Relaxed structures: NaRa2O6At

One point defect at a time was put into NaRa2O6At: O vacancy; Cu interstitial. The perfect cell has 30 atoms. Its lattice was held, and the atoms relaxed.

NaRa2O6At (Fm-3m), relaxed in r2SCAN:
{"group": "Fm-3m", "cell": {"a": 8.644}, "sites": [["At", "4b", 0, 0, 0.5], ["Na", "4a", 0, 0, 0], ["O", "24e", 0, 0, 0.2693], ["Ra", "8c", 0.25, 0.25, 0.25]]}

NaRa2O6At (Fm-3m), relaxed in PBEsol:
{"group": "Fm-3m", "cell": {"a": 8.597}, "sites": [["At", "4b", 0, 0, 0.5], ["Na", "4a", 0, 0, 0], ["O", "24e", 0, 0, 0.2676], ["Ra", "8c", 0.25, 0.25, 0.25]]}

NaRa2O6At (Fm-3m), relaxed in r2SCAN+D3(BJ)-ATM:
{"group": "Fm-3m", "cell": {"a": 8.613}, "sites": [["At", "4b", 0, 0, 0.5], ["Na", "4a", 0, 0, 0], ["O", "24e", 0, 0, 0.2688], ["Ra", "8c", 0.25, 0.25, 0.25]]}

A neutral O vacancy in NaRa2O6At (Fm-3m), 30-atom cell, relaxed in r2SCAN:
29
Lattice="0 4.322 -4.322 0 4.322 4.322 12.9661 -4.322 0" pbc="T T T"
O 8.661 0 -2.325
O 4.262 4.322 -2.256
Ra 2.278 2.161 -2.161
Ra 6.382 2.161 -2.161
Ra 10.788 2.161 -2.161
O 0.09 4.322 -2.01
O 8.661 -2.325 0
At 4.231 0 0
O 6.207 0 0
Na 8.597 0 0
O 11.045 0 0
O 4.262 2.066 0
O 0.09 2.312 0
O 8.661 2.325 0
At 0.076 4.322 0
O 2.045 4.322 0
Na 4.348 4.322 0
O 6.655 4.322 0
At 8.634 4.322 0
O 10.636 4.322 0
Na 12.823 4.322 0
O 0.09 6.332 0
O 4.262 6.578 0
O 0.09 4.322 2.01
Ra 2.278 2.161 2.161
Ra 6.382 2.161 2.161
Ra 10.788 2.161 2.161
O 8.661 0 2.325
O 4.262 4.322 2.256

A neutral O vacancy in NaRa2O6At (Fm-3m), 30-atom cell, relaxed in r2SCAN+D3(BJ)-ATM:
29
Lattice="0 4.3067 -4.3067 0 4.3067 4.3067 12.9201 -4.3067 0" pbc="T T T"
O 8.631 0 -2.313
Ra 2.267 2.153 -2.153
Ra 6.359 2.153 -2.153
Ra 10.75 2.153 -2.153
O 4.247 4.307 -2.244
O 0.091 4.307 -2.008
O 8.631 -2.313 0
At 4.211 0 0
O 6.189 0 0
Na 8.563 0 0
O 11.001 0 0
O 4.247 2.062 0
O 0.091 2.299 0
O 8.631 2.313 0
At 0.075 4.307 0
O 2.041 4.307 0
Na 4.333 4.307 0
O 6.628 4.307 0
At 8.604 4.307 0
O 10.6 4.307 0
Na 12.784 4.307 0
O 0.091 6.315 0
O 4.247 6.551 0
O 0.091 4.307 2.008
Ra 2.267 2.153 2.153
Ra 6.359 2.153 2.153
Ra 10.75 2.153 2.153
O 4.247 4.307 2.244
O 8.631 0 2.313

A neutral Cu interstitial in NaRa2O6At (Fm-3m), 30-atom cell, relaxed in r2SCAN:
{"group": "C2/m", "cell": {"a": 8.644, "b": 8.644, "c": 13.667, "beta": 108.43}, "sites": [["At", "2b", 0, 0.5, 0], ["At", "4i", 0.1576, 0, 0.3286], ["Cu", "2c", 0, 0, 0.5], ["Na", "2a", 0, 0, 0], ["Na", "4i", 0.163, 0.5, 0.3272], ["O", "4g", 0, 0.2688, 0], ["O", "4i", 0.0678, 0, 0.1743], ["O", "4i", 0.0688, 0, 0.6529], ["O", "4i", 0.0878, 0.5, 0.1536], ["O", "4i", 0.106, 0.5, 0.6719], ["O", "4i", 0.2273, 0.5, 0.9924], ["O", "4i", 0.2423, 0, 0.4904], ["O", "8j", 0.1606, 0.234, 0.3319], ["Ra", "4h", 0, 0.2995, 0.5], ["Ra", "8j", 0.1707, 0.2514, 0.8354]]}

A neutral Cu interstitial in NaRa2O6At (Fm-3m), 30-atom cell, relaxed in PBEsol:
{"group": "C2/m", "cell": {"a": 8.597, "b": 8.597, "c": 13.592, "beta": 108.43}, "sites": [["At", "2b", 0, 0.5, 0], ["At", "4i", 0.1568, 0, 0.3282], ["Cu", "2c", 0, 0, 0.5], ["Na", "2a", 0, 0, 0], ["Na", "4i", 0.1621, 0.5, 0.3268], ["O", "4g", 0, 0.2668, 0], ["O", "4i", 0.0612, 0, 0.173], ["O", "4i", 0.07, 0, 0.65], ["O", "4i", 0.0937, 0.5, 0.1547], ["O", "4i", 0.1052, 0.5, 0.673], ["O", "4i", 0.2276, 0.5, 0.9891], ["O", "4i", 0.2437, 0, 0.4919], ["O", "8j", 0.1601, 0.2358, 0.3318], ["Ra", "4h", 0, 0.3011, 0.5], ["Ra", "8j", 0.1705, 0.2515, 0.8358]]}

A neutral Cu interstitial in NaRa2O6At (Fm-3m), 30-atom cell, relaxed in r2SCAN+D3(BJ)-ATM:
{"group": "C2/m", "cell": {"a": 8.613, "b": 8.613, "c": 13.619, "beta": 108.43}, "sites": [["At", "2b", 0, 0.5, 0], ["At", "4i", 0.1578, 0, 0.3284], ["Cu", "2c", 0, 0, 0.5], ["Na", "2a", 0, 0, 0], ["Na", "4i", 0.1632, 0.5, 0.3273], ["O", "4g", 0, 0.2682, 0], ["O", "4i", 0.0697, 0, 0.6545], ["O", "4i", 0.0698, 0, 0.1739], ["O", "4i", 0.0858, 0.5, 0.1541], ["O", "4i", 0.1051, 0.5, 0.6716], ["O", "4i", 0.2287, 0.5, 0.9939], ["O", "4i", 0.2415, 0, 0.4906], ["O", "8j", 0.1612, 0.2344, 0.3321], ["Ra", "4h", 0, 0.2991, 0.5], ["Ra", "8j", 0.1706, 0.2514, 0.8353]]}
